Relaxed structures from a DFT study of these cases:
- a 2-atom Mo cluster on bare TaC(100)
- a single Mo adatom on bare TaC(100)
- a 3-atom Mo cluster on bare TaC(100)
- a 4-atom Mo cluster on bare TaC(100)
- a 5-atom Mo cluster on bare TaC(100)
- a 6-atom Mo cluster on bare TaC(100)

They can include metastable forms and reference structures, such as a clean host or a free molecule. Learned potentials proposed many of the starting structures, and made any amorphous part.

A slab (C52Mo6Ta52), relaxed in RPBE with the first 52 atoms held:
110
Lattice="11.3545 0 0 0 11.3545 0 0 0 25.2" pbc="T T F"
C 0 0 2
Ta 2.184 0.437 2
C 4.367 0.873 2
Ta 6.551 1.31 2
C 8.734 1.747 2
Ta 10.918 2.184 2
C 1.747 2.62 2
Ta 3.93 3.057 2
C 6.114 3.494 2
Ta 8.298 3.93 2
C 10.481 4.367 2
Ta 1.31 4.804 2
C 3.494 5.24 2
Ta 5.677 5.677 2
C 7.861 6.114 2
Ta 10.044 6.551 2
C 0.873 6.987 2
Ta 3.057 7.424 2
C 5.24 7.861 2
Ta 7.424 8.298 2
C 9.608 8.734 2
Ta 0.437 9.171 2
C 2.62 9.608 2
Ta 4.804 10.044 2
C 6.987 10.481 2
Ta 9.171 10.918 2
Ta 0 0 4.227
C 2.184 0.437 4.227
Ta 4.367 0.873 4.227
C 6.551 1.31 4.227
Ta 8.734 1.747 4.227
C 10.918 2.184 4.227
Ta 1.747 2.62 4.227
C 3.93 3.057 4.227
Ta 6.114 3.494 4.227
C 8.298 3.93 4.227
Ta 10.481 4.367 4.227
C 1.31 4.804 4.227
Ta 3.494 5.24 4.227
C 5.677 5.677 4.227
Ta 7.861 6.114 4.227
C 10.044 6.551 4.227
Ta 0.873 6.987 4.227
C 3.057 7.424 4.227
Ta 5.24 7.861 4.227
C 7.424 8.298 4.227
Ta 9.608 8.734 4.227
C 0.437 9.171 4.227
Ta 2.62 9.608 4.227
C 4.804 10.044 4.227
Ta 6.987 10.481 4.227
C 9.171 10.918 4.227
C 4.369 0.875 6.441
Ta 10.916 2.178 6.423
Ta 8.279 3.922 6.423
Ta 1.326 4.816 6.431
Ta 5.661 5.671 6.435
Ta 10.06 6.562 6.426
Ta 7.426 8.303 6.428
C 2.618 9.605 6.441
Ta 9.168 10.915 6.441
C 11.345 0.008 6.514
Ta 2.179 0.441 6.453
Ta 6.548 1.308 6.529
C 8.736 1.75 6.516
C 1.738 2.629 6.511
Ta 3.939 3.063 6.533
C 6.113 3.491 6.533
C 10.478 4.371 6.497
C 3.494 5.24 6.534
C 7.864 6.111 6.497
C 0.873 6.991 6.533
Ta 3.052 7.417 6.532
C 5.247 7.854 6.512
C 9.606 8.732 6.518
Ta 0.437 9.172 6.531
Ta 4.81 10.038 6.468
C 6.994 10.473 6.514
C 2.164 0.451 8.634
Ta 4.361 0.852 8.624
Ta 8.765 1.767 8.633
Ta 10.465 4.374 8.593
Ta 7.877 6.11 8.595
Ta 9.573 8.717 8.634
Ta 2.638 9.619 8.623
Ta 11.277 0.034 8.665
C 6.549 1.3 8.736
Ta 1.667 2.673 8.657
Ta 6.152 3.546 8.719
Ta 3.494 5.239 8.674
Ta 0.832 6.942 8.719
C 3.067 7.427 8.739
Ta 5.318 7.823 8.66
C 4.808 10.04 8.707
Ta 7.049 10.441 8.665
C 10.904 2.197 8.807
C 3.928 3.044 8.777
C 8.304 3.941 8.799
C 1.3 4.803 8.829
C 5.687 5.681 8.825
C 10.038 6.545 8.796
C 7.433 8.288 8.816
C 0.446 9.179 8.784
C 9.167 10.918 8.855
Mo 2.397 0.304 10.632
Mo 6.116 1.247 10.727
Mo 2.964 7.83 10.729
Mo 4.376 10.316 10.72
Mo 4.105 2.5 10.763
Mo 1.052 9.224 10.77

A slab (C52Mo6Ta52), relaxed in PBEsol with the first 52 atoms held:
110
Lattice="11.3545 0 0 0 11.3545 0 0 0 25.2" pbc="T T F"
C 0 0 2
Ta 2.184 0.437 2
C 4.367 0.873 2
Ta 6.551 1.31 2
C 8.734 1.747 2
Ta 10.918 2.184 2
C 1.747 2.62 2
Ta 3.93 3.057 2
C 6.114 3.494 2
Ta 8.298 3.93 2
C 10.481 4.367 2
Ta 1.31 4.804 2
C 3.494 5.24 2
Ta 5.677 5.677 2
C 7.861 6.114 2
Ta 10.044 6.551 2
C 0.873 6.987 2
Ta 3.057 7.424 2
C 5.24 7.861 2
Ta 7.424 8.298 2
C 9.608 8.734 2
Ta 0.437 9.171 2
C 2.62 9.608 2
Ta 4.804 10.044 2
C 6.987 10.481 2
Ta 9.171 10.918 2
Ta 0 0 4.227
C 2.184 0.437 4.227
Ta 4.367 0.873 4.227
C 6.551 1.31 4.227
Ta 8.734 1.747 4.227
C 10.918 2.184 4.227
Ta 1.747 2.62 4.227
C 3.93 3.057 4.227
Ta 6.114 3.494 4.227
C 8.298 3.93 4.227
Ta 10.481 4.367 4.227
C 1.31 4.804 4.227
Ta 3.494 5.24 4.227
C 5.677 5.677 4.227
Ta 7.861 6.114 4.227
C 10.044 6.551 4.227
Ta 0.873 6.987 4.227
C 3.057 7.424 4.227
Ta 5.24 7.861 4.227
C 7.424 8.298 4.227
Ta 9.608 8.734 4.227
C 0.437 9.171 4.227
Ta 2.62 9.608 4.227
C 4.804 10.044 4.227
Ta 6.987 10.481 4.227
C 9.171 10.918 4.227
Ta 2.178 0.442 6.404
C 4.368 0.875 6.391
Ta 10.915 2.178 6.382
Ta 8.278 3.921 6.387
Ta 1.326 4.815 6.394
Ta 5.662 5.671 6.397
Ta 10.06 6.563 6.389
Ta 7.426 8.302 6.387
C 2.619 9.606 6.39
Ta 4.813 10.037 6.421
Ta 9.168 10.915 6.4
C 11.344 0.009 6.468
Ta 6.547 1.307 6.475
C 8.736 1.749 6.471
C 1.737 2.63 6.467
Ta 3.939 3.063 6.48
C 6.112 3.491 6.487
C 10.479 4.371 6.454
C 3.494 5.24 6.487
C 7.863 6.111 6.454
C 0.874 6.992 6.486
Ta 3.053 7.417 6.474
C 5.249 7.854 6.468
C 9.605 8.732 6.473
Ta 0.438 9.174 6.477
C 6.995 10.471 6.469
C 2.162 0.452 8.547
Ta 4.358 0.846 8.533
Ta 10.465 4.374 8.518
Ta 7.876 6.11 8.52
Ta 2.641 9.623 8.529
Ta 11.278 0.033 8.583
Ta 8.765 1.766 8.553
Ta 1.668 2.672 8.577
Ta 6.148 3.543 8.634
Ta 3.494 5.24 8.588
Ta 0.834 6.943 8.628
Ta 5.318 7.824 8.581
Ta 9.575 8.719 8.554
C 4.806 10.04 8.623
Ta 7.049 10.441 8.585
C 6.546 1.298 8.653
C 10.903 2.197 8.715
C 3.927 3.04 8.697
C 8.301 3.939 8.708
C 1.301 4.805 8.737
C 5.686 5.68 8.733
C 10.041 6.546 8.706
C 3.067 7.429 8.652
C 7.434 8.289 8.723
C 0.453 9.18 8.709
C 9.167 10.918 8.757
Mo 2.398 0.301 10.51
Mo 6.09 1.225 10.605
Mo 4.099 2.456 10.644
Mo 2.986 7.859 10.606
Mo 4.356 10.319 10.598
Mo 1.104 9.244 10.656

A slab (C52Mo6Ta52), relaxed in RPBE with the first 52 atoms held:
110
Lattice="11.3545 0 0 0 11.3545 0 0 0 25.2" pbc="T T F"
C 0 0 2
Ta 2.184 0.437 2
C 4.367 0.873 2
Ta 6.551 1.31 2
C 8.734 1.747 2
Ta 10.918 2.184 2
C 1.747 2.62 2
Ta 3.93 3.057 2
C 6.114 3.494 2
Ta 8.298 3.93 2
C 10.481 4.367 2
Ta 1.31 4.804 2
C 3.494 5.24 2
Ta 5.677 5.677 2
C 7.861 6.114 2
Ta 10.044 6.551 2
C 0.873 6.987 2
Ta 3.057 7.424 2
C 5.24 7.861 2
Ta 7.424 8.298 2
C 9.608 8.734 2
Ta 0.437 9.171 2
C 2.62 9.608 2
Ta 4.804 10.044 2
C 6.987 10.481 2
Ta 9.171 10.918 2
Ta 0 0 4.227
C 2.184 0.437 4.227
Ta 4.367 0.873 4.227
C 6.551 1.31 4.227
Ta 8.734 1.747 4.227
C 10.918 2.184 4.227
Ta 1.747 2.62 4.227
C 3.93 3.057 4.227
Ta 6.114 3.494 4.227
C 8.298 3.93 4.227
Ta 10.481 4.367 4.227
C 1.31 4.804 4.227
Ta 3.494 5.24 4.227
C 5.677 5.677 4.227
Ta 7.861 6.114 4.227
C 10.044 6.551 4.227
Ta 0.873 6.987 4.227
C 3.057 7.424 4.227
Ta 5.24 7.861 4.227
C 7.424 8.298 4.227
Ta 9.608 8.734 4.227
C 0.437 9.171 4.227
Ta 2.62 9.608 4.227
C 4.804 10.044 4.227
Ta 6.987 10.481 4.227
C 9.171 10.918 4.227
Ta 2.18 0.445 6.428
Ta 6.542 1.323 6.417
Ta 10.917 2.205 6.439
Ta 10.045 6.536 6.441
Ta 7.417 8.274 6.426
Ta 0.448 9.163 6.423
Ta 4.8 10.039 6.421
Ta 9.171 10.924 6.418
C 11.351 0.004 6.492
C 4.364 0.865 6.514
C 8.731 1.746 6.509
C 1.734 2.62 6.52
Ta 3.915 3.065 6.516
C 6.114 3.487 6.496
C 10.473 4.367 6.545
Ta 1.3 4.806 6.54
C 3.486 5.241 6.466
Ta 5.689 5.67 6.512
C 7.866 6.115 6.514
C 0.872 6.992 6.519
Ta 3.068 7.414 6.515
C 5.245 7.867 6.505
C 9.611 8.735 6.492
C 2.62 9.613 6.516
C 6.989 10.48 6.49
Ta 8.283 3.958 6.58
Ta 4.37 0.814 8.632
Ta 8.751 1.687 8.614
C 5.664 5.694 8.639
Ta 9.603 8.757 8.59
Ta 2.605 9.643 8.628
Ta 6.996 10.491 8.585
Ta 11.346 11.343 8.593
Ta 1.697 2.55 8.692
C 3.924 3.042 8.722
Ta 6.129 3.38 8.713
Ta 10.476 4.356 8.689
Ta 3.498 5.261 8.68
Ta 0.815 7.045 8.688
C 3.062 7.438 8.724
Ta 5.287 7.946 8.678
C 2.172 0.429 8.812
C 6.548 1.268 8.777
C 10.899 2.171 8.821
C 8.281 3.93 8.807
C 1.308 4.811 8.766
Ta 7.906 6.169 8.757
C 10.053 6.582 8.799
C 7.442 8.318 8.792
C 0.434 9.187 8.795
C 4.809 10.048 8.81
C 9.17 10.916 8.782
Mo 3.898 3.39 10.743
Mo 7.742 4.257 10.746
Mo 5.56 5.531 10.666
Mo 1.746 4.865 10.798
Mo 3.196 7.063 10.795
Mo 3.651 5.343 12.385

A slab (C52Mo6Ta52), relaxed in PBEsol with the first 52 atoms held:
110
Lattice="11.3545 0 0 0 11.3545 0 0 0 25.2" pbc="T T F"
C 0 0 2
Ta 2.184 0.437 2
C 4.367 0.873 2
Ta 6.551 1.31 2
C 8.734 1.747 2
Ta 10.918 2.184 2
C 1.747 2.62 2
Ta 3.93 3.057 2
C 6.114 3.494 2
Ta 8.298 3.93 2
C 10.481 4.367 2
Ta 1.31 4.804 2
C 3.494 5.24 2
Ta 5.677 5.677 2
C 7.861 6.114 2
Ta 10.044 6.551 2
C 0.873 6.987 2
Ta 3.057 7.424 2
C 5.24 7.861 2
Ta 7.424 8.298 2
C 9.608 8.734 2
Ta 0.437 9.171 2
C 2.62 9.608 2
Ta 4.804 10.044 2
C 6.987 10.481 2
Ta 9.171 10.918 2
Ta 0 0 4.227
C 2.184 0.437 4.227
Ta 4.367 0.873 4.227
C 6.551 1.31 4.227
Ta 8.734 1.747 4.227
C 10.918 2.184 4.227
Ta 1.747 2.62 4.227
C 3.93 3.057 4.227
Ta 6.114 3.494 4.227
C 8.298 3.93 4.227
Ta 10.481 4.367 4.227
C 1.31 4.804 4.227
Ta 3.494 5.24 4.227
C 5.677 5.677 4.227
Ta 7.861 6.114 4.227
C 10.044 6.551 4.227
Ta 0.873 6.987 4.227
C 3.057 7.424 4.227
Ta 5.24 7.861 4.227
C 7.424 8.298 4.227
Ta 9.608 8.734 4.227
C 0.437 9.171 4.227
Ta 2.62 9.608 4.227
C 4.804 10.044 4.227
Ta 6.987 10.481 4.227
C 9.171 10.918 4.227
C 11.351 0.003 6.45
Ta 2.179 0.443 6.39
Ta 6.545 1.317 6.379
Ta 10.919 2.203 6.399
C 6.115 3.484 6.446
C 3.485 5.242 6.416
Ta 10.044 6.536 6.401
Ta 7.418 8.276 6.389
Ta 0.448 9.163 6.386
Ta 4.802 10.04 6.383
C 6.99 10.48 6.447
Ta 9.17 10.925 6.38
C 4.364 0.866 6.467
C 8.732 1.746 6.464
C 1.734 2.619 6.474
Ta 3.917 3.064 6.455
Ta 8.281 3.959 6.518
C 10.474 4.367 6.495
Ta 1.3 4.806 6.479
Ta 5.689 5.668 6.452
C 7.865 6.117 6.469
C 0.87 6.992 6.473
Ta 3.064 7.416 6.457
C 5.246 7.867 6.457
C 9.612 8.735 6.451
C 2.622 9.614 6.47
Ta 4.371 0.814 8.549
Ta 8.751 1.692 8.536
Ta 9.604 8.756 8.516
Ta 2.606 9.644 8.548
Ta 6.997 10.492 8.511
Ta 11.348 11.343 8.518
Ta 1.7 2.552 8.605
C 3.924 3.043 8.632
Ta 6.127 3.377 8.619
Ta 10.474 4.359 8.595
Ta 3.502 5.26 8.585
C 5.661 5.7 8.552
Ta 0.817 7.041 8.603
C 3.064 7.435 8.637
Ta 5.287 7.949 8.587
C 2.174 0.431 8.72
C 6.546 1.268 8.691
C 10.902 2.175 8.726
C 8.278 3.934 8.724
C 1.312 4.81 8.678
Ta 7.907 6.17 8.661
C 10.054 6.58 8.711
C 7.441 8.316 8.704
C 0.437 9.184 8.706
C 4.809 10.048 8.715
C 9.172 10.919 8.692
Mo 5.547 5.529 10.541
Mo 3.916 3.408 10.619
Mo 7.684 4.242 10.621
Mo 1.768 4.867 10.675
Mo 3.204 7.045 10.664
Mo 3.642 5.323 12.218
